Relaxed structures: P63/mmc NbSe2(0001) on P42/nmc Nb4O5(201)

8 cells of NbSe2(0001) on 1 of Nb4O5(201), with [11-20] along [010]; the film is strained by −2.8% and −4.2% in the plane and +2.2% along its normal. The learned potential PET-MAD placed the film on the substrate, for up to three pairs of terminations. DFT then relaxed up to 6 Å on each side of the interface, with the rest of the substrate held and the rest of the film rigid, and the same atoms of each slab alone.

The interface (56 Nb, 50 O and 32 Se atoms), relaxed in r2SCAN+rVV10:
138
Lattice="6.6448 0 0 0 11.6755 0 0 0 38.4" pbc="T T F"
O 1.606 9.018 7.026
O 5.045 9.019 7.02
O 1.429 3.357 7.329
O 5.224 3.361 7.322
O 0.006 5.986 7.321
Nb 3.33 8.091 7.545
Nb 1.879 5.275 7.832
Nb 4.776 5.273 7.828
Nb 0.006 1.928 7.934
Nb 3.329 2.694 8.029
Nb 1.324 10.725 8.148
Nb 0.003 8.097 8.205
Nb 5.332 10.726 8.152
O 1.911 1.095 8.322
O 4.744 1.099 8.322
O 3.326 9.9 8.665
O 1.922 7.257 8.796
O 4.728 7.253 8.797
O 1.437 4.956 9.75
O 0.005 2.191 9.822
O 5.213 4.957 9.754
O 1.44 11.069 10.201
O 5.212 11.07 10.204
Nb 3.326 4.082 10.252
Nb 2.015 1.336 10.529
Nb 4.637 1.334 10.53
Nb 0.002 9.582 10.493
Nb 1.361 6.843 10.756
Nb 5.29 6.841 10.759
Nb 3.325 10.254 10.815
Nb 0.003 4.108 11.052
O 1.889 8.799 11.124
O 4.755 8.797 11.125
O 3.323 6.018 11.328
O 1.887 3.228 11.502
O 4.765 3.227 11.501
O 1.418 0.972 12.487
O 5.227 0.972 12.487
O 0 9.867 12.687
O 1.418 7.087 12.888
O 5.227 7.087 12.888
Nb 3.322 0.129 12.998
Nb 0 5.612 13.244
Nb 1.964 9.058 13.248
Nb 4.681 9.058 13.248
Nb 1.358 2.866 13.493
Nb 5.287 2.866 13.493
Nb 3.322 6.311 13.497
Nb 0 0.119 13.742
O 1.905 4.836 13.853
O 4.74 4.836 13.853
O 3.322 2.056 14.053
O 1.905 10.951 14.254
O 4.74 10.951 14.254
O 1.435 8.717 15.224
O 5.209 8.717 15.225
O 6.644 5.888 15.434
O 1.42 3.135 15.614
O 5.223 3.135 15.614
Nb 3.322 7.832 15.712
Nb 6.644 1.667 15.947
Nb 1.948 5.102 15.983
Nb 4.696 5.102 15.983
Nb 3.321 2.365 16.227
Nb 1.332 10.61 16.24
Nb 5.311 10.61 16.24
Nb 6.644 7.866 16.465
O 1.891 0.883 16.59
O 4.752 0.883 16.59
O 3.321 9.764 16.901
O 1.889 6.996 16.955
O 4.754 6.996 16.955
O 1.337 4.768 17.946
O 5.304 4.768 17.947
O 6.643 2.072 18.056
Nb 3.321 3.944 18.49
O 1.439 10.879 18.484
O 5.203 10.879 18.484
Nb 2.012 1.175 18.7
Nb 4.629 1.175 18.7
Nb 6.643 9.336 18.721
Nb 1.413 6.686 18.937
Nb 5.228 6.686 18.937
Nb 3.321 10.014 18.863
O 1.915 8.568 19.142
O 4.727 8.568 19.142
Nb 6.643 3.775 19.174
O 3.321 5.902 19.215
O 1.8 3.016 19.547
O 4.841 3.015 19.547
Se 6.638 9.686 21.537
Se 1.668 0.929 21.553
Se 4.963 0.929 21.554
Se 3.316 9.745 21.597
Se 3.316 3.926 21.719
Se 1.612 6.791 21.658
Se 5.02 6.791 21.658
Se 6.639 3.958 21.754
Nb 6.638 1.877 23.292
Nb 3.315 1.973 23.301
Nb 3.316 7.768 23.307
Nb 1.585 10.679 23.276
Nb 5.046 10.679 23.276
Nb 1.735 4.886 23.424
Nb 4.897 4.886 23.424
Nb 6.638 7.849 23.36
Se 3.315 9.75 24.943
Se 1.658 0.947 24.972
Se 4.973 0.947 24.972
Se 6.638 3.848 25.01
Se 3.316 3.835 25.118
Se 1.659 6.848 25.051
Se 4.972 6.848 25.051
Se 6.638 9.759 25.053
Se 1.656 2.903 28.036
Se 4.978 2.903 28.036
Se 3.317 5.822 28.036
Se 6.639 5.822 28.036
Se 1.656 8.741 28.036
Se 4.978 8.741 28.036
Se 3.317 11.66 28.036
Se 6.639 11.66 28.036
Nb 3.317 1.924 29.728
Nb 6.639 1.924 29.728
Nb 1.656 4.843 29.728
Nb 4.978 4.843 29.728
Nb 3.317 7.762 29.728
Nb 6.639 7.762 29.728
Nb 1.656 10.681 29.728
Nb 4.978 10.681 29.728
Se 1.656 2.905 31.443
Se 4.978 2.905 31.443
Se 3.317 5.824 31.443
Se 6.639 5.824 31.443
Se 1.656 8.743 31.443
Se 4.978 8.743 31.443
Se 3.317 11.662 31.443
Se 6.639 11.662 31.443

The strained slab of P63/mmc NbSe2(0001) alone (16 Nb and 32 Se atoms), relaxed in r2SCAN+rVV10:
48
Lattice="6.6448 0 0 0 11.6755 0 0 0 23.04" pbc="T T F"
Se 1.639 0.946 6.635
Se 4.961 0.946 6.635
Se 3.3 3.865 6.635
Se 6.622 3.865 6.635
Se 1.639 6.784 6.635
Se 4.961 6.784 6.635
Se 3.3 9.703 6.635
Se 6.622 9.703 6.635
Nb 3.302 1.925 8.352
Nb 6.624 1.925 8.352
Nb 1.641 4.843 8.352
Nb 4.963 4.843 8.352
Nb 3.302 7.762 8.352
Nb 6.624 7.762 8.352
Nb 1.641 10.681 8.352
Nb 4.963 10.681 8.352
Se 1.64 0.948 10.044
Se 4.962 0.948 10.044
Se 3.301 3.867 10.044
Se 6.623 3.867 10.044
Se 1.64 6.786 10.044
Se 4.962 6.786 10.044
Se 3.301 9.705 10.044
Se 6.623 9.705 10.044
Se 1.638 2.865 12.998
Se 4.96 2.865 12.998
Se 3.299 5.784 12.998
Se 6.622 5.784 12.998
Se 1.638 8.703 12.998
Se 4.96 8.703 12.998
Se 3.299 11.622 12.998
Se 6.622 11.622 12.998
Nb 3.299 1.886 14.69
Nb 6.622 1.886 14.69
Nb 1.638 4.805 14.69
Nb 4.96 4.805 14.69
Nb 3.299 7.724 14.69
Nb 6.622 7.724 14.69
Nb 1.638 10.643 14.69
Nb 4.96 10.643 14.69
Se 1.638 2.868 16.405
Se 4.96 2.868 16.405
Se 3.299 5.787 16.405
Se 6.622 5.787 16.405
Se 1.638 8.706 16.405
Se 4.96 8.706 16.405
Se 3.299 11.624 16.405
Se 6.622 11.624 16.405
